Relaxed structures from a DFT study of a single Rh adatom on Rh(111) with Ru in a quarter of its top layer

They can include metastable forms and reference structures, such as a clean host or a free molecule. Learned potentials proposed many of the starting structures, and made any amorphous part.

A clean slab (Rh60Ru4, net moment 4.7 μB), relaxed in r2SCAN+rVV10 with the first 32 atoms held:
64
Lattice="10.7147 0 0 5.3573 9.2792 0 0 0 22.1" pbc="T T F"
Rh 1.339 0.773 2
Rh 4.018 0.773 2
Rh 6.696 0.773 2
Rh 9.375 0.773 2
Rh 2.679 3.093 2
Rh 5.357 3.093 2
Rh 8.036 3.093 2
Rh 10.714 3.093 2
Rh 4.018 5.413 2
Rh 6.696 5.413 2
Rh 9.375 5.413 2
Rh 12.054 5.413 2
Rh 5.357 7.732 2
Rh 8.036 7.732 2
Rh 10.714 7.732 2
Rh 13.393 7.732 2
Rh 2.678 1.546 4.187
Rh 5.357 1.546 4.187
Rh 8.036 1.546 4.187
Rh 10.714 1.546 4.187
Rh 4.018 3.866 4.187
Rh 6.696 3.866 4.187
Rh 9.375 3.866 4.187
Rh 12.054 3.866 4.187
Rh 5.357 6.186 4.187
Rh 8.036 6.186 4.187
Rh 10.714 6.186 4.187
Rh 13.393 6.186 4.187
Rh 6.696 8.506 4.187
Rh 9.375 8.506 4.187
Rh 12.054 8.506 4.187
Rh 14.732 8.506 4.187
Rh 4.018 2.32 6.34
Rh 9.375 2.32 6.34
Rh 6.696 6.959 6.34
Rh 12.054 6.959 6.34
Rh 0.006 0.003 6.355
Rh 2.673 0.003 6.355
Rh 5.363 0.003 6.355
Rh 8.03 0.003 6.355
Rh 1.339 2.313 6.355
Rh 6.696 2.313 6.355
Rh 2.684 4.643 6.355
Rh 5.351 4.643 6.355
Rh 8.042 4.643 6.355
Rh 10.709 4.643 6.355
Rh 4.018 6.952 6.355
Rh 9.375 6.952 6.355
Ru 1.339 0.773 8.447
Ru 6.696 0.773 8.447
Ru 4.018 5.413 8.447
Ru 9.375 5.413 8.447
Rh 4.018 0.776 8.507
Rh 9.375 0.776 8.507
Rh 2.681 3.092 8.507
Rh 5.355 3.092 8.507
Rh 8.038 3.092 8.507
Rh 10.712 3.092 8.507
Rh 6.696 5.415 8.507
Rh 12.054 5.415 8.507
Rh 5.359 7.731 8.507
Rh 8.034 7.731 8.507
Rh 10.717 7.731 8.507
Rh 13.391 7.731 8.507

A clean slab (Rh60Ru4), relaxed in PBEsol with the first 32 atoms held:
64
Lattice="10.692 0 0 5.346 9.2596 0 0 0 22.0534" pbc="T T F"
Rh 1.336 0.772 1.996
Rh 4.009 0.772 1.996
Rh 6.682 0.772 1.996
Rh 9.355 0.772 1.996
Rh 2.673 3.087 1.996
Rh 5.346 3.087 1.996
Rh 8.019 3.087 1.996
Rh 10.692 3.087 1.996
Rh 4.009 5.401 1.996
Rh 6.682 5.401 1.996
Rh 9.355 5.401 1.996
Rh 12.028 5.401 1.996
Rh 5.346 7.716 1.996
Rh 8.019 7.716 1.996
Rh 10.692 7.716 1.996
Rh 13.365 7.716 1.996
Rh 2.673 1.543 4.178
Rh 5.346 1.543 4.178
Rh 8.019 1.543 4.178
Rh 10.692 1.543 4.178
Rh 4.009 3.858 4.178
Rh 6.682 3.858 4.178
Rh 9.355 3.858 4.178
Rh 12.028 3.858 4.178
Rh 5.346 6.173 4.178
Rh 8.019 6.173 4.178
Rh 10.692 6.173 4.178
Rh 13.365 6.173 4.178
Rh 6.682 8.488 4.178
Rh 9.355 8.488 4.178
Rh 12.028 8.488 4.178
Rh 14.701 8.488 4.178
Rh 0.006 0.003 6.34
Rh 2.667 0.003 6.34
Rh 5.352 0.003 6.34
Rh 8.013 0.003 6.34
Rh 1.336 2.308 6.34
Rh 4.009 2.315 6.328
Rh 6.682 2.308 6.34
Rh 9.355 2.315 6.328
Rh 2.679 4.633 6.34
Rh 5.34 4.633 6.34
Rh 8.025 4.633 6.34
Rh 10.686 4.633 6.34
Rh 4.009 6.938 6.34
Rh 6.682 6.945 6.328
Rh 9.355 6.938 6.34
Rh 12.028 6.945 6.328
Ru 1.336 0.772 8.435
Ru 6.682 0.772 8.435
Ru 4.009 5.401 8.435
Ru 9.355 5.401 8.435
Rh 4.009 0.774 8.485
Rh 9.355 0.774 8.485
Rh 2.675 3.085 8.485
Rh 5.344 3.085 8.485
Rh 8.021 3.085 8.485
Rh 10.69 3.085 8.485
Rh 6.682 5.404 8.485
Rh 12.028 5.404 8.485
Rh 5.348 7.715 8.485
Rh 8.017 7.715 8.485
Rh 10.694 7.715 8.485
Rh 13.363 7.715 8.485

A clean slab (Rh60Ru4), relaxed in RPBE with the first 32 atoms held:
64
Lattice="10.9002 0 0 5.4501 9.4399 0 0 0 22.4828" pbc="T T F"
Rh 1.362 0.787 2.035
Rh 4.087 0.787 2.035
Rh 6.812 0.787 2.035
Rh 9.538 0.787 2.035
Rh 2.725 3.147 2.035
Rh 5.45 3.147 2.035
Rh 8.175 3.147 2.035
Rh 10.9 3.147 2.035
Rh 4.087 5.506 2.035
Rh 6.812 5.506 2.035
Rh 9.537 5.506 2.035
Rh 12.262 5.506 2.035
Rh 5.45 7.867 2.035
Rh 8.175 7.867 2.035
Rh 10.9 7.867 2.035
Rh 13.625 7.867 2.035
Rh 2.725 1.573 4.26
Rh 5.45 1.573 4.26
Rh 8.175 1.573 4.26
Rh 10.9 1.573 4.26
Rh 4.087 3.933 4.26
Rh 6.812 3.933 4.26
Rh 9.538 3.933 4.26
Rh 12.263 3.933 4.26
Rh 5.45 6.293 4.26
Rh 8.175 6.293 4.26
Rh 10.9 6.293 4.26
Rh 13.625 6.293 4.26
Rh 6.812 8.653 4.26
Rh 9.538 8.653 4.26
Rh 12.263 8.653 4.26
Rh 14.988 8.653 4.26
Rh 4.087 2.36 6.446
Rh 9.538 2.36 6.446
Rh 6.812 7.08 6.446
Rh 12.262 7.08 6.446
Rh 0.006 0.004 6.46
Rh 2.718 0.004 6.46
Rh 5.457 0.004 6.46
Rh 8.168 0.004 6.46
Rh 1.362 2.352 6.46
Rh 6.812 2.352 6.46
Rh 2.732 4.724 6.46
Rh 5.443 4.724 6.46
Rh 8.182 4.724 6.46
Rh 10.893 4.724 6.46
Rh 4.087 7.072 6.46
Rh 9.537 7.072 6.46
Ru 1.362 0.787 8.584
Rh 4.087 0.789 8.647
Ru 6.812 0.787 8.584
Rh 9.537 0.789 8.647
Rh 2.727 3.145 8.647
Rh 5.448 3.145 8.647
Rh 8.177 3.145 8.647
Rh 10.898 3.145 8.647
Ru 4.087 5.506 8.584
Rh 6.812 5.509 8.647
Ru 9.537 5.506 8.584
Rh 12.263 5.509 8.647
Rh 5.452 7.865 8.647
Rh 8.173 7.865 8.647
Rh 10.902 7.865 8.647
Rh 13.623 7.865 8.647
